Relaxed surfaces of MgAs2 (I4122)

Miller indices refer to the conventional cell with roughly a = 8.0 Å, c = 4.6 Å. A slab's termination, or an adsorbate's site, needn't be the most stable one. Unless it was free, the lattice is the bulk crystal's, which may come from another functional.

A (110) slab (24 As and 12 Mg atoms), relaxed in r2SCAN with the first 14 atoms held:
36
Lattice="6.0708 0 0 2.582 8.5175 0 0 0 31.1735" pbc="T T F"
Mg 5.199 2.129 12.778
Mg 3.454 6.388 12.778
As 0.786 0.944 14.501
As 3.54 3.315 14.501
As 5.113 5.203 14.501
As 7.866 7.574 14.501
Mg 3.035 0 15.587
Mg 1.291 4.259 15.587
As 6.421 2.008 16.672
As 3.976 2.25 16.672
As 4.677 6.267 16.672
As 2.232 6.509 16.672
Mg 0 0 18.396
Mg 4.326 4.259 18.396
Mg 8.263 7.964 8.269
As 5.936 3.235 8.827
As 2.816 5.387 8.771
As 4.333 1.447 8.869
As 4.502 7.205 8.878
Mg 2.02 2.209 9.946
Mg 6.642 6.24 10.203
As 4.889 0.146 10.987
As 3.012 4.434 11.045
As 3.872 8.391 11.01
As 5.481 4.101 11.073
As 4.437 1.127 20.136
As 6.008 3.062 20.084
As 2.708 5.434 20.198
As 4.212 7.397 20.163
Mg 2.196 2.152 21.083
Mg 6.415 6.406 21.068
As 5.744 4.107 22.297
As 3.342 4.165 22.321
As 1.284 0.055 22.35
As 4.873 0.238 22.398
Mg 2.662 6.462 22.945

A (101) slab (32 As and 16 Mg atoms), relaxed in r2SCAN:
48
Lattice="7.9448 0 0 0 9.1815 0 0 0 30.2492" pbc="T T F"
As 5.455 4.665 7.096
As 2.714 1.257 7.163
As 3.343 3.642 7.772
Mg 0.889 2.284 8.737
Mg 4.218 6.363 8.656
As 7.181 4.319 8.889
As 3.648 8.995 8.985
Mg 4.053 2.273 9.849
Mg 0.066 6.516 10.051
As 1.977 8.232 10.701
As 5.983 3.664 10.924
As 0.393 0.898 11.025
As 4.412 5.545 11.192
As 5.956 7.448 11.385
As 1.935 2.787 11.46
Mg 3.868 8.586 12.564
Mg 7.902 4.024 12.724
As 7.537 6.663 13.129
As 3.503 1.988 13.162
Mg 7.939 0.075 13.557
Mg 3.98 4.584 13.636
As 1.974 1.237 14.938
As 5.99 5.855 14.867
As 4.437 7.75 15.058
As 0.464 3.161 15.191
As 5.946 0.493 15.311
As 2.018 5.057 15.382
Mg 0.008 6.327 16.613
Mg 3.967 1.655 16.692
As 3.565 4.248 17.12
As 7.476 8.924 17.087
Mg 3.929 6.888 17.525
Mg 7.84 2.326 17.685
As 5.908 8.125 18.789
As 1.983 3.463 18.865
As 0.439 5.367 19.058
As 4.365 0.833 19.225
As 2.011 7.247 19.325
As 5.949 2.679 19.548
Mg 4.038 4.395 20.198
Mg 0.08 8.639 20.4
As 7.621 1.917 21.264
As 3.209 6.593 21.36
Mg 4.862 8.628 21.512
Mg 0.246 4.549 21.593
As 7.316 7.27 22.477
As 6.686 0.473 23.086
As 1.482 6.247 23.153

A (110) slab (24 As and 12 Mg atoms), relaxed in r2SCAN with the first 12 atoms held:
36
Lattice="6.0708 0 0 -2.582 8.5175 0 0 0 29.45" pbc="T T F"
Mg 0.872 2.129 12.778
Mg 2.617 6.388 12.778
As 1.222 0.121 14.501
As 0.522 4.138 14.501
As 2.967 4.38 14.501
As 2.266 8.397 14.501
Mg 3.908 2.129 15.587
Mg -0.419 6.388 15.587
As 1.659 1.186 16.672
As 0.086 3.073 16.672
As 3.403 5.444 16.672
As 1.83 7.332 16.672
As 2.622 2.093 8.591
As 5.193 2.166 8.591
Mg 0.705 0.156 8.723
Mg 1.039 4.103 8.723
As 3.82 6.169 8.962
As 1.413 6.607 8.962
Mg 3.134 0.214 10.557
Mg 4.681 4.045 10.557
As 5.369 1.266 10.91
As 2.446 2.992 10.91
As 0.619 5.589 11.154
As -1.457 7.188 11.154
Mg 0.001 0.002 18.44
Mg 1.744 4.256 18.44
As -0.375 1.999 20.12
As 2.119 2.26 20.12
As 1.37 6.26 20.111
As 3.863 6.517 20.111
Mg 4.779 4.26 21.278
Mg 0.454 8.516 21.278
As 5.36 0.951 22.313
As 2.455 3.307 22.313
As 1.032 5.217 22.308
As -1.869 7.559 22.308

A (211) slab (20 As and 10 Mg atoms), relaxed in r2SCAN with the first 9 atoms held:
30
Lattice="6.0708 0 0 -2.6166 8.507 0 0 0 27.0079" pbc="T T F"
As -0.958 6.478 11.219
Mg 1.291 5.053 11.411
As 1.796 8.259 12.785
Mg 4.326 3.198 13.52
As -1.394 5.844 13.552
As 2.232 6.026 13.712
As -0.086 1.17 14.031
Mg -0.453 8.251 14.223
As 2.668 2.95 15.597
As 5.125 1.961 7.084
As 2.989 8.208 7.651
As -0.819 8.096 8.21
As 0.692 3.289 8.263
Mg -0.588 5.539 8.417
Mg 2.96 1.931 8.584
As 3.466 5.086 9.966
Mg 0.096 0.031 10.636
As 0.281 2.69 10.648
As 3.907 2.861 10.901
As 5.549 0.503 16.372
Mg 2.498 6.367 16.433
As 3.068 0.7 16.515
As 4.229 4.334 16.884
Mg 0.475 2.987 17.082
As 0.954 6.092 18.598
Mg 4.16 1.146 18.883
As 3.703 3.675 19.242
Mg -1.545 6.159 19.387
As 1.291 3.812 19.453
As 2.429 7.517 19.933

A (100) slab (32 As and 16 Mg atoms), relaxed in r2SCAN with the first 18 atoms held:
48
Lattice="7.9448 0 0 0 9.2043 0 0 0 28.6746" pbc="T T F"
Mg 3.972 2.301 11.584
Mg 0 3.452 11.584
Mg 3.972 6.903 11.584
Mg 0 8.054 11.584
As 5.959 0.575 12.035
As 5.959 5.177 12.035
As 7.494 1.726 13.57
As 4.424 4.027 13.57
As 7.494 6.328 13.57
As 4.424 8.629 13.57
As 5.959 2.876 15.105
As 5.959 7.479 15.105
Mg 0 0 15.556
Mg 3.972 1.151 15.556
Mg 0 4.602 15.556
Mg 3.972 5.753 15.556
As 1.986 2.876 16.007
As 1.986 7.479 16.007
As 6.307 1.555 6.334
Mg 7.473 3.6 7.264
As 6.973 6.173 7.639
Mg 7.678 8.998 7.571
Mg 4.294 1.364 7.794
As 2.193 7.595 7.929
As 1.969 2.692 8.018
Mg 4.452 6.096 8.375
As 3.46 3.934 9.516
As 0.593 6.612 9.467
As 0.508 1.532 9.639
As 3.657 8.649 9.589
As 1.939 5.148 10.986
As 2.086 0.505 11.232
As 3.515 4.042 17.527
As 0.46 6.311 17.528
As 0.442 1.73 17.565
As 3.533 8.623 17.564
As 1.988 0.574 19.103
As 1.988 5.177 19.079
Mg 3.988 2.206 19.341
Mg 7.927 8.152 19.339
Mg 0.042 3.439 19.632
Mg 3.933 6.915 19.632
As 5.96 5.177 19.749
As 5.958 0.577 20.441
As 6.69 6.937 21.35
As 5.232 3.416 21.351
As 7.227 2.105 21.832
As 4.693 8.248 21.832

A (110) slab (48 As and 24 Mg atoms), relaxed in r2SCAN:
72
Lattice="9.2043 0 0 0 11.2357 0 0 0 31.1735" pbc="T T F"
Mg 4.944 9.861 8.15
Mg 8.599 1.939 8.533
As 6.285 0.8 8.571
As 7.539 9.865 8.72
As 1.768 0.969 8.816
As 2.543 9.944 8.845
As 0.605 4.336 8.927
As 5.277 4.497 8.875
As 8.473 6.363 8.874
As 4.002 6.577 8.914
Mg 3.502 2.792 9.792
Mg 0.982 8.059 9.902
Mg 5.811 8.053 10.234
As 5.2 0.954 10.79
As 4.01 10.016 10.913
As 0.51 0.884 10.968
As 8.53 9.923 10.971
As 1.775 4.349 11.14
As 6.143 4.36 11.141
As 7.578 6.431 11.138
As 2.854 6.598 11.115
Mg 8.477 3.297 11.153
Mg 6.898 11.207 12.621
Mg 2.353 11.17 12.661
Mg 4.579 5.557 12.856
Mg 0.164 5.745 12.907
As 4.088 1.089 14.357
As 8.655 1.059 14.386
As 0.598 10.116 14.372
As 5.248 10.156 14.416
As 7.557 4.518 14.547
As 6.367 6.672 14.532
As 2.908 4.514 14.628
As 1.822 6.706 14.639
Mg 1.116 2.799 15.571
Mg 5.778 2.799 15.571
Mg 3.606 8.417 15.571
Mg 8.101 8.417 15.571
As 2.908 1.085 16.514
As 1.822 10.128 16.503
As 7.557 1.081 16.596
As 6.367 10.162 16.61
As 5.248 6.678 16.726
As 4.088 4.51 16.785
As 8.655 4.539 16.756
As 0.598 6.718 16.77
Mg 0.164 11.089 18.235
Mg 4.579 0.041 18.286
Mg 6.898 5.627 18.522
Mg 2.353 5.664 18.481
As 1.775 1.25 20.003
As 6.143 1.239 20.002
Mg 8.477 2.301 19.989
As 2.854 10.236 20.027
As 7.578 10.403 20.004
As 0.51 4.715 20.174
As 4.01 6.818 20.229
As 8.53 6.911 20.171
As 5.2 4.644 20.352
Mg 5.811 8.781 20.908
Mg 0.982 8.775 21.24
Mg 3.502 2.807 21.35
As 0.605 1.262 22.216
As 4.002 10.257 22.228
As 5.277 1.101 22.267
As 1.768 4.629 22.326
As 2.543 6.89 22.297
As 8.473 10.471 22.268
As 7.539 6.969 22.422
Mg 8.599 3.659 22.609
As 6.285 4.799 22.571
Mg 4.944 6.973 22.992
